Relaxed surfaces of Mg2GeS4 (Pnma)

Miller indices refer to the conventional cell with roughly a = 12.8 Å, b = 7.5 Å, c = 6.0 Å. A slab's termination, or an adsorbate's site, needn't be the most stable one. Unless it was free, the lattice is the bulk crystal's, which may come from another functional.

A (201) slab (12 Ge, 24 Mg and 48 S atoms), relaxed in r2SCAN:
84
Lattice="7.464 0 0 0 17.5991 0 0 0 28.2947" pbc="T T F"
S 5.595 12.34 7.093
S 1.598 16.919 7.454
S 5.618 8.688 8.018
Mg 3.439 0.609 8.069
S 5.556 17.104 8.061
Mg 5.545 14.531 8.226
Ge 5.604 10.825 8.623
S 0.11 5.692 9.292
S 3.755 5.666 9.332
Ge 1.767 15.749 9.252
S 0.139 14.264 9.525
S 3.451 14.275 9.457
Mg 7.298 8.15 9.848
S 3.944 2.031 9.938
Mg 3.965 8.146 9.854
Ge 5.745 0.617 10.019
S 7.339 2.117 9.981
Mg 1.857 12.338 9.993
Mg 5.709 4.143 10.066
S 3.86 10.766 10.106
S 7.357 10.759 10.104
Ge 1.919 5.667 10.58
S 1.903 7.813 11.312
S 1.874 16.727 11.285
Mg 1.812 1.704 11.637
S 5.633 8.215 11.715
S 5.624 16.832 11.742
Mg 3.736 15.072 11.932
Mg 0.01 15.071 11.986
Mg 5.608 10.791 12.103
S 1.899 4.211 12.258
S 1.87 13.269 12.301
S 5.598 13.332 12.388
S 5.634 4.542 12.515
Ge 5.62 6.658 13.241
S 0.125 1.545 13.711
S 3.629 1.533 13.681
S 0.146 10.303 13.795
S 3.594 10.312 13.768
Ge 1.864 11.717 13.833
Mg 1.88 8.298 13.918
Mg 3.762 4.114 14.141
Mg 0.03 4.133 14.154
Mg 5.612 17.548 14.377
Ge 5.596 14.129 14.462
S 3.878 15.543 14.5
S 7.326 15.534 14.527
S 3.858 6.702 14.583
S 7.361 6.715 14.613
Ge 1.888 1.59 15.053
S 1.902 3.705 15.78
S 1.866 12.515 15.906
S 5.631 4.036 16.036
S 5.602 12.577 15.993
Mg 1.876 15.055 16.192
Mg 3.742 10.776 16.309
Mg 0.004 10.775 16.363
S 1.901 0.032 16.58
S 1.892 9.014 16.553
Mg 5.544 6.544 16.658
S 5.635 0.435 16.983
S 5.606 9.119 17.01
Ge 5.651 2.58 17.714
Mg 1.977 4.104 18.229
S 0.128 15.081 18.189
S 3.625 15.088 18.191
S 3.607 6.13 18.314
Ge 2.013 7.63 18.276
Mg 5.589 13.509 18.302
Mg 0.233 0.101 18.441
Mg 3.566 0.098 18.447
S 0.212 6.216 18.357
S 3.871 11.582 18.769
S 7.183 11.571 18.838
S 0.023 2.581 18.963
S 3.842 2.555 19.003
Ge 5.499 10.097 19.043
Ge 1.872 15.022 19.672
Mg 1.813 11.315 20.069
Mg 7.171 7.638 20.225
S 1.824 8.742 20.234
S 1.886 17.158 20.277
S 5.33 8.928 20.841
S 1.863 13.506 21.201

A (100) slab (8 Ge, 16 Mg and 32 S atoms), relaxed in r2SCAN with the first 30 atoms held:
56
Lattice="6.0238 0 0 0 7.464 0 0 0 39.4828" pbc="T T F"
Mg 3.038 1.866 13.079
Mg 0.026 5.598 13.574
S 1.511 0.134 14.391
S 1.511 3.598 14.391
S 4.359 1.866 15.347
Ge 0.524 1.866 15.389
S 4.554 5.598 15.656
Mg 3.012 0 16.534
Mg 3.012 3.732 16.534
S 1.47 1.866 17.413
S 1.665 5.598 17.721
Ge 5.5 5.598 17.679
S 4.513 3.866 18.677
S 4.513 7.33 18.677
Mg 5.998 1.866 19.494
Mg 2.986 5.598 19.989
S 1.501 0.134 20.806
S 1.501 3.598 20.806
Ge 2.488 1.866 21.804
S 4.676 1.866 21.761
S 4.482 5.598 22.07
Mg 0 0 22.949
Mg 0 3.732 22.949
S 1.542 1.866 23.827
S 1.347 5.598 24.136
Ge 3.536 5.598 24.094
S 4.522 3.866 25.091
S 4.522 7.33 25.091
Mg 3.038 1.866 25.908
Mg 0.026 5.598 26.403
S 1.31 0.179 7.92
S 1.31 3.553 7.92
Mg 2.25 5.598 8.597
S 4.496 1.866 8.797
Ge 2.343 1.866 8.932
S 4.536 5.598 9.327
Mg 5.872 0.171 10.04
Mg 5.872 3.561 10.04
S 1.46 1.866 11.023
S 1.416 5.598 11.18
Ge 3.602 5.598 11.376
S 4.559 3.846 12.322
S 4.559 7.35 12.322
S 1.547 0.114 27.16
S 1.547 3.618 27.16
Ge 0.59 1.866 28.107
S 4.428 1.866 28.303
S 4.472 5.598 28.46
Mg 2.861 3.903 29.443
Mg 2.861 7.293 29.443
S 1.524 1.866 30.155
Ge 5.354 5.598 30.551
S 1.484 5.598 30.686
Mg 5.262 1.866 30.885
S 4.322 3.912 31.563
S 4.322 7.285 31.563
